Relaxed structures from a DFT study of these cases:
- bis(cyclopentadienyl)ruthenium adsorbed on a full inhibitor layer of 3-hexyne (bound by hexyne → C6H9* + ½ H2; 2.8 per nm²) on bare TiN(100)
- the reaction RuCp2 → C10H9Ru* + H* (by C-H scission, on the surface's metal atoms; RuCp2 = bis(cyclopentadienyl)ruthenium) at a full inhibitor layer of 3-hexyne (bound by hexyne → C6H9* + ½ H2; 2.8 per nm²) on bare TiN(100)
- the reaction RuCp2 → C10H9Ru* + H* (by C-H scission, with the H going to the surface's N; RuCp2 = bis(cyclopentadienyl)ruthenium) at a full inhibitor layer of 3-hexyne (bound by hexyne → C6H9* + ½ H2; 2.8 per nm²) on bare TiN(100)
- bis(cyclopentadienyl)ruthenium adsorbed on a full inhibitor layer of 3-hexyne (bound by hexyne → C6H9* + ½ H2; 2.8 per nm²), less one molecule per cell, on bare TiN(100)
- the reaction RuCp2 → C10H9Ru* + H* (by C-H scission, with the H going to the surface's N; RuCp2 = bis(cyclopentadienyl)ruthenium) at a full inhibitor layer of 3-hexyne (bound by hexyne → C6H9* + ½ H2; 2.8 per nm²), less one molecule per cell, on bare TiN(100)
- the reaction RuCp2 → C10H9Ru* + H* (by C-H scission, on the surface's metal atoms; RuCp2 = bis(cyclopentadienyl)ruthenium) at a full inhibitor layer of 3-hexyne (bound by hexyne → C6H9* + ½ H2; 2.8 per nm²), less one molecule per cell, on bare TiN(100)

They can include metastable forms and reference structures, such as a clean host or a free molecule. Learned potentials proposed many of the starting structures, and made any amorphous part.

A slab (C34H46N80RuTi80), relaxed in r2SCAN+rVV10 with the first 80 atoms held:
241
Lattice="13.3585 0 0 0 13.3585 0 0 0 27.5" pbc="T T F"
N 0 0 6
N 6.679 0 6
Ti 4.676 0.668 6
Ti 11.355 0.668 6
N 2.672 1.336 6
N 9.351 1.336 6
Ti 0.668 2.004 6
Ti 7.347 2.004 6
N 5.343 2.672 6
N 12.023 2.672 6
Ti 3.34 3.34 6
Ti 10.019 3.34 6
N 1.336 4.008 6
N 8.015 4.008 6
Ti 6.011 4.676 6
Ti 12.691 4.676 6
N 4.008 5.343 6
N 10.687 5.343 6
Ti 2.004 6.011 6
Ti 8.683 6.011 6
N 0 6.679 6
N 6.679 6.679 6
Ti 4.676 7.347 6
Ti 11.355 7.347 6
N 2.672 8.015 6
N 9.351 8.015 6
Ti 0.668 8.683 6
Ti 7.347 8.683 6
N 5.343 9.351 6
N 12.023 9.351 6
Ti 3.34 10.019 6
Ti 10.019 10.019 6
N 1.336 10.687 6
N 8.015 10.687 6
Ti 6.011 11.355 6
Ti 12.691 11.355 6
N 4.008 12.023 6
N 10.687 12.023 6
Ti 2.004 12.691 6
Ti 8.683 12.691 6
Ti 0 0 8.112
Ti 6.679 0 8.112
N 4.676 0.668 8.112
N 11.355 0.668 8.112
Ti 2.672 1.336 8.112
Ti 9.351 1.336 8.112
N 0.668 2.004 8.112
N 7.347 2.004 8.112
Ti 5.343 2.672 8.112
Ti 12.023 2.672 8.112
N 3.34 3.34 8.112
N 10.019 3.34 8.112
Ti 1.336 4.008 8.112
Ti 8.015 4.008 8.112
N 6.011 4.676 8.112
N 12.691 4.676 8.112
Ti 4.008 5.343 8.112
Ti 10.687 5.343 8.112
N 2.004 6.011 8.112
N 8.683 6.011 8.112
Ti 0 6.679 8.112
Ti 6.679 6.679 8.112
N 4.676 7.347 8.112
N 11.355 7.347 8.112
Ti 2.672 8.015 8.112
Ti 9.351 8.015 8.112
N 0.668 8.683 8.112
N 7.347 8.683 8.112
Ti 5.343 9.351 8.112
Ti 12.023 9.351 8.112
N 3.34 10.019 8.112
N 10.019 10.019 8.112
Ti 1.336 10.687 8.112
Ti 8.015 10.687 8.112
N 6.011 11.355 8.112
N 12.691 11.355 8.112
Ti 4.008 12.023 8.112
Ti 10.687 12.023 8.112
N 2.004 12.691 8.112
N 8.683 12.691 8.112
N 6.68 -0.001 10.241
N 13.349 0.003 10.235
Ti 4.702 0.655 10.22
Ti 11.334 0.69 10.239
N 2.675 1.336 10.232
N 9.353 1.336 10.25
Ti 0.65 2.01 10.221
Ti 7.37 1.985 10.219
N 5.354 2.676 10.234
N 12.025 2.672 10.248
Ti 10.048 3.345 10.235
Ti 3.348 3.359 10.219
N 1.332 4.017 10.237
N 8.018 4.008 10.238
Ti 5.992 4.707 10.215
Ti 12.663 4.672 10.215
N 4.007 5.354 10.24
Ti 2.031 6.012 10.226
Ti 8.69 6.015 10.247
N 0.007 6.682 10.237
Ti 4.695 7.349 10.242
Ti 11.346 7.321 10.229
N 9.343 8.012 10.249
Ti 0.673 8.712 10.215
Ti 7.319 8.674 10.242
N 12.01 9.344 10.238
Ti 9.991 10.018 10.23
Ti 6.037 11.348 10.241
Ti 12.715 11.344 10.219
N 4.015 12.019 10.244
N 10.679 12.023 10.24
Ti 1.994 12.666 10.211
Ti 8.652 12.694 10.223
N 10.681 5.341 10.258
N 6.686 6.677 10.258
N 2.677 8.017 10.251
N 5.339 9.354 10.256
Ti 3.34 10.02 10.252
N 1.343 10.689 10.267
N 8.016 10.677 10.251
Ti 13.271 0.03 12.215
Ti 2.701 1.43 12.2
Ti 5.36 2.676 12.22
Ti 1.327 4.028 12.226
Ti 8.024 4.014 12.22
Ti 0.004 6.693 12.223
Ti 2.69 8.011 12.249
Ti 9.351 8.002 12.25
Ti 11.999 9.348 12.224
Ti 4.1 12.003 12.226
Ti 10.669 12.013 12.222
N 0.692 2.003 12.333
N 7.345 2.038 12.303
N 9.997 3.322 12.315
N 6.026 4.649 12.296
N 12.715 4.698 12.299
N 4.666 7.367 12.348
N 7.358 8.65 12.325
N 6.017 11.379 12.336
N 12.663 11.357 12.317
N 8.69 12.672 12.323
Ti 6.696 0.035 12.396
N 4.669 0.679 12.351
N 11.352 0.662 12.387
Ti 9.349 1.321 12.359
Ti 12.042 2.688 12.357
N 3.341 3.339 12.373
Ti 3.99 5.32 12.38
Ti 10.717 5.323 12.43
N 1.993 6.022 12.372
N 8.689 5.999 12.375
Ti 6.632 6.654 12.389
N 11.356 7.343 12.401
N 0.66 8.675 12.38
Ti 5.353 9.341 12.442
N 3.332 10.033 12.393
N 10.028 10.011 12.357
Ti 1.276 10.588 12.443
Ti 7.994 10.68 12.355
N 2.03 12.76 12.423
H 1.909 12.523 13.427
C 6.721 0.285 14.635
C 4.022 5.246 14.644
C 1.106 11.193 14.579
C 12.545 2.785 14.729
H 9.734 4.353 14.69
C 10.76 4.722 14.684
C 5.58 9.51 14.667
C 7.898 0.72 14.835
C 9.202 1.094 14.834
H 4.438 1.805 14.839
C 11.655 3.648 14.764
H 7.46 4.389 14.826
C 5.141 5.805 14.818
C 6.417 6.293 14.792
H 12.787 7.799 14.781
H 8.919 8.407 14.84
C 6.752 9.999 14.817
C 8.043 10.389 14.837
H 12.246 11.438 14.868
H 10.107 12.486 14.882
H 9.423 2.149 15.007
H 6.542 7.347 15.045
H 10.11 9.72 14.98
H 8.241 11.445 15.02
H 11.25 0.465 15.063
H 13.299 0.831 15.103
H 1.143 2.084 15.053
H 2.809 3.607 15.136
H 8.484 5.815 15.111
H 2.105 7.466 15.128
H 4.868 12.69 15.075
H 1.984 5.142 15.231
C 10.254 0.12 15.326
C 7.509 5.379 15.306
C 9.108 9.399 15.274
C 13.239 11.509 15.288
C 0.123 1.872 15.401
H 3.596 9.356 15.441
H 3.201 11.295 15.389
C 5.542 0.067 15.529
C 2.937 4.648 15.464
H 10.598 6.762 15.452
C 2.143 11.429 15.562
C 13.342 7.946 15.697
C 4.775 1.365 15.783
C 10.99 5.786 15.752
H 4.636 8.033 15.847
C 4.616 9.125 15.75
H 12.053 5.907 15.944
C 1.391 7.78 15.877
H 5.41 2.099 16.282
Ru 0.822 9.844 16.275
H 3.891 1.185 16.403
H 7.429 5.195 16.384
H 9.105 9.256 16.361
H 10.216 13.338 16.413
H 5.863 12.998 16.485
C 0.161 11.88 16.641
H 10.517 5.517 16.704
C 1.577 11.834 16.81
C 0.054 1.987 16.922
C 3.197 4.686 16.966
C 12.776 8.337 16.952
H 4.96 10.864 16.994
H 11.731 8.528 17.141
C 4.926 9.777 17.094
H 0.216 3.021 17.23
H 4.117 4.15 17.206
C 1.695 8.079 17.241
H 12.429 1.68 17.283
H 3.309 5.716 17.308
H 0.81 1.355 17.391
H 12.794 12.151 17.394
H 2.376 4.23 17.522
H 5.903 9.453 17.464
H 2.672 8.04 17.692
H 2.121 12.058 17.717
H 4.173 9.537 17.846
C 0.478 8.422 17.903
H 0.378 8.697 18.942

A slab (C34H46N80RuTi80), relaxed in r2SCAN+rVV10 with the first 80 atoms held:
241
Lattice="13.3585 0 0 0 13.3585 0 0 0 27.5" pbc="T T F"
N 0 0 6
N 6.679 0 6
Ti 4.676 0.668 6
Ti 11.355 0.668 6
N 2.672 1.336 6
N 9.351 1.336 6
Ti 0.668 2.004 6
Ti 7.347 2.004 6
N 5.343 2.672 6
N 12.023 2.672 6
Ti 3.34 3.34 6
Ti 10.019 3.34 6
N 1.336 4.008 6
N 8.015 4.008 6
Ti 6.011 4.676 6
Ti 12.691 4.676 6
N 4.008 5.343 6
N 10.687 5.343 6
Ti 2.004 6.011 6
Ti 8.683 6.011 6
N 0 6.679 6
N 6.679 6.679 6
Ti 4.676 7.347 6
Ti 11.355 7.347 6
N 2.672 8.015 6
N 9.351 8.015 6
Ti 0.668 8.683 6
Ti 7.347 8.683 6
N 5.343 9.351 6
N 12.023 9.351 6
Ti 3.34 10.019 6
Ti 10.019 10.019 6
N 1.336 10.687 6
N 8.015 10.687 6
Ti 6.011 11.355 6
Ti 12.691 11.355 6
N 4.008 12.023 6
N 10.687 12.023 6
Ti 2.004 12.691 6
Ti 8.683 12.691 6
Ti 0 0 8.112
Ti 6.679 0 8.112
N 4.676 0.668 8.112
N 11.355 0.668 8.112
Ti 2.672 1.336 8.112
Ti 9.351 1.336 8.112
N 0.668 2.004 8.112
N 7.347 2.004 8.112
Ti 5.343 2.672 8.112
Ti 12.023 2.672 8.112
N 3.34 3.34 8.112
N 10.019 3.34 8.112
Ti 1.336 4.008 8.112
Ti 8.015 4.008 8.112
N 6.011 4.676 8.112
N 12.691 4.676 8.112
Ti 4.008 5.343 8.112
Ti 10.687 5.343 8.112
N 2.004 6.011 8.112
N 8.683 6.011 8.112
Ti 0 6.679 8.112
Ti 6.679 6.679 8.112
N 4.676 7.347 8.112
N 11.355 7.347 8.112
Ti 2.672 8.015 8.112
Ti 9.351 8.015 8.112
N 0.668 8.683 8.112
N 7.347 8.683 8.112
Ti 5.343 9.351 8.112
Ti 12.023 9.351 8.112
N 3.34 10.019 8.112
N 10.019 10.019 8.112
Ti 1.336 10.687 8.112
Ti 8.015 10.687 8.112
N 6.011 11.355 8.112
N 12.691 11.355 8.112
Ti 4.008 12.023 8.112
Ti 10.687 12.023 8.112
N 2.004 12.691 8.112
N 8.683 12.691 8.112
N 6.68 0 10.242
N 13.35 0.002 10.238
Ti 4.701 0.655 10.222
Ti 11.336 0.69 10.242
N 2.675 1.335 10.233
Ti 0.651 2.008 10.221
Ti 7.37 1.985 10.219
N 5.354 2.676 10.235
N 12.025 2.67 10.249
Ti 10.046 3.342 10.233
Ti 3.348 3.359 10.22
N 1.332 4.016 10.236
N 8.017 4.008 10.238
Ti 5.99 4.706 10.216
Ti 12.663 4.67 10.211
N 10.68 5.34 10.25
N 4.006 5.353 10.239
Ti 2.032 6.012 10.225
Ti 8.688 6.014 10.245
N 0.007 6.682 10.236
Ti 4.695 7.349 10.24
Ti 11.345 7.323 10.223
N 9.343 8.013 10.247
Ti 0.674 8.714 10.219
Ti 7.32 8.676 10.24
N 12.01 9.344 10.24
Ti 9.992 10.019 10.23
Ti 6.037 11.35 10.24
Ti 12.717 11.344 10.22
N 4.015 12.019 10.245
N 10.68 12.024 10.242
Ti 1.993 12.664 10.212
Ti 8.653 12.695 10.225
N 9.353 1.336 10.25
N 6.686 6.677 10.256
N 2.677 8.016 10.253
N 5.338 9.354 10.253
Ti 3.339 10.019 10.252
N 1.343 10.688 10.268
N 8.017 10.678 10.25
Ti 13.273 0.025 12.22
Ti 2.701 1.43 12.202
Ti 5.359 2.676 12.222
Ti 1.327 4.03 12.225
Ti 8.021 4.014 12.221
Ti 13.357 6.693 12.218
Ti 9.352 8.003 12.245
Ti 11.999 9.345 12.227
Ti 4.099 12.002 12.227
Ti 10.668 12.012 12.224
N 0.692 2.002 12.332
N 7.345 2.039 12.299
N 9.998 3.325 12.323
N 6.026 4.649 12.301
N 12.715 4.701 12.288
N 4.668 7.368 12.343
Ti 2.692 8.006 12.252
N 7.359 8.652 12.324
N 6.017 11.381 12.333
N 12.665 11.354 12.322
N 8.691 12.674 12.327
Ti 6.697 0.036 12.396
N 4.668 0.678 12.353
N 11.354 0.661 12.391
Ti 9.352 1.325 12.361
Ti 12.048 2.687 12.363
N 3.34 3.341 12.379
Ti 3.991 5.32 12.387
Ti 10.705 5.312 12.403
N 1.991 6.02 12.373
N 8.688 5.999 12.374
Ti 6.638 6.655 12.38
N 11.353 7.343 12.382
N 0.658 8.669 12.396
Ti 5.356 9.34 12.43
N 3.332 10.03 12.389
N 10.028 10.009 12.359
Ti 7.993 10.683 12.356
N 2.025 12.754 12.439
Ti 1.279 10.577 12.456
H 1.949 12.559 13.453
C 6.72 0.308 14.635
C 4.037 5.32 14.64
C 5.565 9.518 14.649
C 1.138 11.151 14.604
C 12.553 2.854 14.696
C 10.823 4.832 14.677
C 7.895 0.749 14.835
C 9.196 1.136 14.834
C 11.696 3.753 14.77
C 5.179 5.835 14.818
C 6.453 6.314 14.807
C 6.727 10.022 14.816
C 8.014 10.431 14.839
H 4.471 1.888 14.873
H 7.543 4.436 14.855
H 9.795 4.52 14.854
H 8.904 8.46 14.882
H 12.297 11.516 14.901
H 1.15 2.156 15.028
H 9.404 2.197 14.982
H 6.575 7.38 15.01
H 10.084 9.785 14.977
H 8.195 11.491 15.017
H 10.106 12.534 14.959
H 11.249 0.521 15.061
H 2.551 3.906 15.148
H 4.84 12.756 15.057
H 13.298 0.927 15.194
H 8.519 5.887 15.174
H 12.244 6.354 15.218
H 10.578 6.907 15.246
H 0.657 7.508 15.241
C 7.551 5.424 15.342
C 9.09 9.463 15.292
C 13.302 11.608 15.287
C 10.257 0.187 15.355
C 0.137 1.981 15.417
H 2.071 5.566 15.375
H 3.565 9.322 15.37
H 3.254 11.282 15.354
C 5.534 0.104 15.524
C 2.914 4.878 15.511
C 11.227 6.059 15.474
C 2.206 11.479 15.527
H 4.615 7.995 15.74
C 4.583 9.09 15.693
C 4.804 1.416 15.805
C 0.598 7.959 16.222
H 5.462 2.123 16.314
H 10.235 0.1 16.448
H 3.919 1.249 16.426
H 7.447 5.232 16.416
H 11.787 8.498 16.432
H 9.101 9.35 16.382
Ru 0.848 10.092 16.523
H 5.844 13.005 16.47
H 11.204 5.897 16.559
C 0.269 12.165 16.567
C 1.687 12.092 16.714
C 12.784 8.494 16.842
C 0.11 2.208 16.926
H 2.711 7.843 16.927
C 3.278 4.773 16.99
H 4.836 10.772 17.035
H 4.058 4.024 17.138
C 1.697 8.158 17.107
C 4.857 9.681 17.072
H 0.294 3.26 17.151
H 12.49 1.946 17.334
H 12.93 12.575 17.283
H 0.87 1.604 17.424
H 3.658 5.727 17.36
H 5.849 9.383 17.422
H 2.411 4.494 17.593
H 2.262 12.429 17.565
H 4.118 9.359 17.807
C 13.166 9.028 18.11
C 1.212 8.824 18.272
H 12.508 9.506 18.82
H 1.8 9.113 19.13
